Relaxed point defects in Ge2SnPbK4 (I-4)

Each is one defect in a periodic cell, named by the atoms that it adds and removes. Nearby atoms may have rearranged, and its site needn't be the most stable one. Unless it was free, the lattice is the bulk crystal's, which may come from another functional.

One K vacancy (Ge32K63Pb16Sn16, charge -1), relaxed in r2SCAN+rVV10:
127
Lattice="-11.0147 -11.0147 0 11.0147 -11.0147 0 0 0 17.9865" pbc="T T T"
K 1.222 -18.034 0.145
K -1.177 -15.054 0.102
K 1.236 -6.983 0.125
K -1.201 -4.048 0.132
Ge 0.703 -12.112 0.909
Ge -0.653 -9.896 0.899
Ge -0.659 -20.949 0.973
Sn 6.22 -15.267 1.047
Sn -4.768 -15.234 1.045
Sn -6.242 -6.841 1.006
Sn 4.809 -6.798 1.044
Ge 0.679 -1.142 0.99
K -2.552 -18.043 2.178
K 2.581 -15.021 2.166
K -2.57 -7.034 2.169
K 2.573 -3.998 2.178
K 8.427 -12.564 2.301
K -2.564 -12.529 2.277
K -8.416 -9.514 2.303
K 2.609 -9.493 2.287
Pb -6.182 -12.407 3.402
Pb 4.805 -12.41 3.396
Pb -4.783 -9.655 3.372
Pb 6.222 -9.659 3.376
Ge 0.695 -17.632 3.601
Ge -0.665 -15.419 3.591
Ge 0.686 -6.618 3.599
Ge -0.679 -4.411 3.604
K -1.167 -20.559 4.382
K 1.191 -12.501 4.392
K -1.159 -9.534 4.389
K 1.188 -1.486 4.422
K 4.036 -17.715 4.593
K -4.015 -15.347 4.597
K 4.031 -6.692 4.592
K -4.025 -4.345 4.599
Ge -1.099 -17.208 5.389
Ge 1.111 -15.846 5.406
Ge -1.101 -6.204 5.399
Ge 1.106 -4.833 5.407
Pb -4.098 -11.716 5.612
Pb 6.89 -11.72 5.613
Pb -6.855 -10.314 5.6
Pb 4.138 -10.318 5.598
K 3.979 -13.971 6.703
K -7.015 -13.928 6.709
K -3.99 -8.105 6.713
K 7.037 -8.089 6.682
K 1.51 -19.102 6.825
K -1.502 -13.962 6.819
K 1.524 -8.069 6.825
K -1.519 -2.963 6.809
Sn -9.727 -11.716 7.947
Sn 1.317 -11.747 7.938
Sn -1.264 -10.302 7.924
Sn 9.708 -10.316 7.878
Ge 4.377 -17.24 8.123
Ge -4.383 -15.841 8.079
Ge 4.413 -6.175 8.077
Ge -4.425 -4.863 8.096
K -1.475 -17.739 8.855
K 1.482 -15.354 8.915
K -1.471 -6.707 8.872
K 1.512 -4.237 8.894
K 6.694 -12.524 9.117
K -6.752 -9.568 9.126
K 4.311 -9.528 9.105
K -4.31 -12.484 9.151
Ge 4.818 -15.458 9.921
Ge -6.163 -15.409 9.885
Ge -4.834 -6.645 9.914
Ge 6.2 -6.611 9.884
Sn -0.696 -12.32 10.031
Sn -0.775 -1.318 9.98
Sn 0.627 -20.752 10.075
Sn 0.743 -9.742 10.052
K 8.078 -9.483 11.124
K 2.987 -12.529 11.177
K -2.902 -9.504 11.165
K -2.892 -14.983 11.28
K 2.954 -7.017 11.278
K -2.911 -3.96 11.32
K 2.884 -18.233 11.439
K -8.242 -12.298 11.407
Pb -0.645 -17.855 12.365
Pb 0.735 -15.089 12.401
Pb -0.665 -6.859 12.386
Pb 0.739 -4.108 12.382
Ge -4.724 -12.163 12.595
Ge 6.277 -12.124 12.592
Ge -6.105 -9.965 12.569
Ge 4.892 -9.918 12.567
K -6.631 -15.017 13.333
K 4.362 -15.048 13.382
K -4.312 -7.011 13.395
K 6.74 -6.964 13.387
K -1.405 -12.166 13.592
K 9.881 -11.882 13.569
K 1.545 -9.821 13.593
Ge -6.498 -11.715 14.399
Ge 4.492 -11.685 14.394
Ge -4.296 -10.339 14.357
Ge 6.699 -10.312 14.359
Pb 1.36 -17.168 14.627
Pb -1.382 -15.775 14.575
Pb 1.433 -6.18 14.599
Pb -1.323 -4.764 14.594
K -1.322 -19.518 15.585
K -7.315 -8.646 15.57
K 1.554 -13.579 15.695
K -1.482 -8.418 15.684
K 1.574 -2.499 15.673
K -3.95 -13.584 15.801
K 7.119 -13.555 15.774
K 4.053 -8.452 15.796
Sn -4.179 -17.245 16.929
Sn 4.208 -15.824 16.908
Sn -4.239 -6.248 16.901
Sn 4.246 -4.794 16.905
Ge -1.08 -11.685 17.086
Ge 1.136 -10.336 17.083
Ge 9.922 -11.724 17.158
Ge -9.901 -10.39 17.156
K -4.058 -9.792 17.785
K 7.055 -9.779 17.819
K -6.96 -12.236 17.878
K 4.078 -12.233 17.858
